Relaxed crystal structures

LiMoO2 (R-3m), relaxed in r2SCAN:
{"group": "R-3m", "cell": {"a": 2.768, "c": 16.068}, "sites": [["Li", "3a", 0, 0, 0], ["Mo", "3b", 0, 0, 0.5], ["O", "6c", 0, 0, 0.2533]]}

LaMoO3 (Pnma), relaxed in r2SCAN+U:
{"group": "Pnma", "cell": {"a": 5.865, "b": 8.097, "c": 5.67}, "sites": [["La", "4c", 0.0521, 0.25, 0.987], ["Mo", "4b", 0, 0, 0.5], ["O", "4c", 0.4612, 0.25, 0.1032], ["O", "8d", 0.2979, 0.0534, 0.6987]]}

Mo2O3 (R-3c), relaxed in r2SCAN+U:
{"group": "R-3c", "cell": {"a": 5.293, "c": 14.884}, "sites": [["Mo", "12c", 0, 0, 0.3454], ["O", "18e", 0.31, 0, 0.25]]}

LiMoO2 (Fd-3m), relaxed in r2SCAN+U:
{"group": "Fd-3m", "origin": 2, "cell": {"a": 8.681}, "sites": [["Li", "16c", 0, 0, 0], ["Mo", "16d", 0.5, 0.5, 0.5], ["O", "32e", 0.253, 0.253, 0.253]]}

MgWMoO4 (Ima2), relaxed in r2SCAN+U:
{"group": "Ima2", "cell": {"a": 6.38, "b": 8.725, "c": 6.03}, "sites": [["Mg", "4b", 0.25, 0.1284, 0], ["W", "4b", 0.25, 0.7398, 0.2229], ["Mo", "4a", 0, 0, 0.4954], ["O", "4b", 0.25, 0.0049, 0.7294], ["O", "4b", 0.25, 0.5146, 0.7565], ["O", "8c", 0.0089, 0.7462, 0.9736]]}

MoTcO5 (P4/n), relaxed in r2SCAN+U:
{"group": "P4/n", "origin": 2, "cell": {"a": 6.89, "c": 3.811}, "sites": [["Tc", "2c", 0.25, 0.25, 0.256], ["Mo", "2a", 0.25, 0.75, 0], ["O", "2c", 0.25, 0.25, 0.7565], ["O", "8g", 0.539, 0.2931, 0.2557]]}

LiMg3MoO5 (P2), relaxed in r2SCAN+U:
{"group": "P2", "cell": {"a": 5.186, "b": 3.009, "c": 12.54, "beta": 97.06}, "sites": [["Li", "2e", 0.0777, 0, 0.771], ["Mg", "2e", 0.1915, 0.4914, 0.599], ["Mg", "2e", 0.3009, 0.9905, 0.4045], ["Mg", "2e", 0.4128, 0.4845, 0.2201], ["Mo", "1a", 0, 0.5285, 0], ["Mo", "1c", 0.5, 0.9616, 0], ["O", "1b", 0, 0.9917, 0.5], ["O", "1d", 0.5, 0.49, 0.5], ["O", "2e", 0.1137, 0.4937, 0.3072], ["O", "2e", 0.2038, 0.0244, 0.1015], ["O", "2e", 0.3065, 0.4639, 0.9011], ["O", "2e", 0.398, 0.987, 0.6965]]}

GaMoO3 (R-3), relaxed in r2SCAN+U:
{"group": "R-3", "cell": {"a": 5.094, "c": 14.444}, "sites": [["Mo", "6c", 0, 0, 0.3464], ["Ga", "6c", 0, 0, 0.1473], ["O", "18f", 0.3117, 0.0137, 0.2442]]}

Ga3MoO6 (R-3), relaxed in r2SCAN+U:
{"group": "R-3", "cell": {"a": 5.03, "c": 27.98}, "sites": [["Ga", "6c", 0, 0, 0.0773], ["Ga", "6c", 0, 0, 0.1781], ["Mo", "6c", 0, 0, 0.3272], ["Ga", "6c", 0, 0, 0.4309], ["O", "18f", 0.6956, -0.0003, 0.1269], ["O", "18f", 0.311, 0.0121, 0.3801]]}

Ga3MoO6 (Cm), relaxed in r2SCAN+U:
{"group": "Cm", "cell": {"a": 12.549, "b": 3.089, "c": 5.934, "beta": 102.02}, "sites": [["Ga", "2a", 0.0905, 0, 0.7946], ["Ga", "2a", 0.9101, 0, 0.1998], ["Mo", "2a", 0.3371, 0, 0.6679], ["Ga", "2a", 0.6508, 0, 0.3011], ["O", "2a", 0.1544, 0, 0.1045], ["O", "2a", 0.8345, 0, 0.9039], ["O", "2a", 0.4921, 0, 0.26], ["O", "2a", 0.5096, 0, 0.753], ["O", "2a", 0.8164, 0, 0.4074], ["O", "2a", 0.1649, 0, 0.5511]]}

Ga3MoO6 (P21/m), relaxed in r2SCAN+U:
{"group": "P2_1/m", "cell": {"a": 12.538, "b": 3.093, "c": 5.931, "beta": 102.37}, "sites": [["Ga", "2e", 0.8262, 0.75, 0.7814], ["Ga", "2e", 0.6489, 0.75, 0.1894], ["Mo", "2e", 0.0959, 0.75, 0.6881], ["Ga", "2e", 0.4127, 0.75, 0.3224], ["O", "2e", 0.9024, 0.75, 0.077], ["O", "2e", 0.5822, 0.75, 0.8796], ["O", "2e", 0.2554, 0.75, 0.2765], ["O", "2e", 0.2689, 0.75, 0.7669], ["O", "2e", 0.5736, 0.75, 0.4314], ["O", "2e", 0.919, 0.75, 0.5746]]}
